Relaxed surfaces of KPbBi (Pnma)

Miller indices refer to the conventional cell with roughly a = 8.4 Å, b = 4.8 Å, c = 11.9 Å. A slab's termination, or an adsorbate's site, needn't be the most stable one. Unless it was free, the lattice is the bulk crystal's, which may come from another functional.

A (001) slab (4 Bi, 4 K and 4 Pb atoms), relaxed in r2SCAN+rVV10:
12
Lattice="4.6962 0 0 0 8.3496 0 0 0 24.7015" pbc="T T F"
Pb 3.522 0.039 7.76
K 1.174 5.488 7.828
Bi 1.174 1.914 8.328
Bi 3.522 6.393 10.325
K 3.522 2.887 10.883
Pb 1.174 8.328 10.876
Pb 1.174 4.153 13.825
K 3.522 7.062 13.819
Bi 3.522 2.219 14.376
Bi 1.174 6.088 16.373
K 1.174 1.313 16.873
Pb 3.522 4.214 16.942

A (101) slab (8 Bi, 8 K and 8 Pb atoms), relaxed in r2SCAN+rVV10:
24
Lattice="4.6962 0 0 0 14.6233 0 0 0 28.9957" pbc="T T F"
K 1.174 4.368 8.069
Bi 3.522 12.011 9.042
K 1.174 9.422 9.654
Bi 3.522 2.862 10.082
Pb 3.522 6.083 10.191
Pb 1.174 13.543 10.275
Pb 1.174 3.553 12.001
Bi 1.174 6.77 12.037
Pb 3.522 10.956 12.051
K 3.522 0.397 12.602
Bi 1.174 12.486 13.365
K 3.522 5.378 14.368
K 1.174 9.245 14.628
Bi 3.522 2.137 15.631
K 1.174 14.227 16.393
Pb 1.174 3.668 16.945
Bi 3.522 7.853 16.959
Pb 3.522 11.07 16.995
Pb 3.522 1.081 18.72
Pb 1.174 8.54 18.804
Bi 1.174 11.762 18.914
K 3.522 5.202 19.342
Bi 1.174 2.612 19.954
K 3.522 10.255 20.926

A (103) slab (12 Bi, 12 K and 12 Pb atoms), relaxed in r2SCAN+rVV10 with the first 20 atoms held:
36
Lattice="4.6962 0 0 0 27.7771 0 0 0 30.7446" pbc="T T F"
K 3.522 7.074 12.927
Bi 3.522 15.499 13.086
Bi 1.174 19.808 13.064
K 1.174 0.455 13.223
K 1.174 23.225 14.011
Pb 3.522 3.109 14.501
Pb 1.174 16.952 14.479
Bi 1.174 5.106 14.761
Bi 3.522 9.953 14.997
Pb 1.174 11.95 15.257
Pb 3.522 25.884 15.279
K 3.522 19.611 15.747
K 3.522 14.604 16.536
Bi 3.522 23.028 16.694
Bi 1.174 27.337 16.673
K 1.174 7.985 16.831
K 1.174 2.977 17.62
Pb 3.522 10.639 18.11
Pb 1.174 24.482 18.088
Bi 1.174 12.636 18.37
Bi 3.522 22.736 7.766
Pb 1.174 24.663 8.093
K 3.522 27.247 9.337
K 1.174 20.825 9.615
K 1.174 15.943 10.585
Pb 3.522 23.402 10.89
Bi 1.174 25.38 11.246
Bi 3.522 2.445 11.365
Pb 1.174 4.397 11.614
Pb 3.522 18.414 11.681
Pb 3.522 5.594 18.93
K 3.522 27.089 19.306
Bi 1.174 7.138 20.248
Bi 3.522 2.717 20.356
Pb 1.174 4.17 21.649
K 3.522 6.615 22.741

A (102) slab (12 Bi, 12 K and 12 Pb atoms), relaxed in r2SCAN+rVV10 with the first 20 atoms held:
36
Lattice="4.6962 0 0 0 20.5667 0 0 0 32.6145" pbc="T T F"
Bi 1.174 12.407 12.48
Bi 3.522 2.365 12.654
Pb 1.174 4.285 13.26
Pb 1.174 9.347 13.372
K 1.174 15.604 14.012
K 1.174 0.106 14.114
K 3.522 6.674 14.985
K 3.522 11.742 15.087
Pb 3.522 18 15.727
Pb 3.522 2.494 15.838
Bi 1.174 4.415 16.445
Bi 3.522 14.94 16.619
Bi 1.174 19.186 17.354
Bi 3.522 9.144 17.528
Pb 1.174 11.065 18.134
Pb 1.174 16.126 18.246
K 1.174 1.817 18.886
K 1.174 6.885 18.988
K 3.522 13.453 19.859
K 3.522 18.522 19.961
Bi 3.522 16.209 7.797
Pb 1.174 18.051 8.455
K 1.174 14.001 9.285
K 1.174 8.954 9.368
K 3.522 20.383 10.149
Pb 3.522 11.223 10.902
Pb 3.522 16.317 10.988
Bi 1.174 18.207 11.684
Bi 3.522 8.11 11.751
Pb 3.522 4.183 20.634
Pb 3.522 9.299 20.741
Bi 1.174 11.2 21.299
Bi 3.522 1.107 21.548
Bi 1.174 5.471 22.208
Pb 1.174 2.311 23.073
K 3.522 4.526 24.57
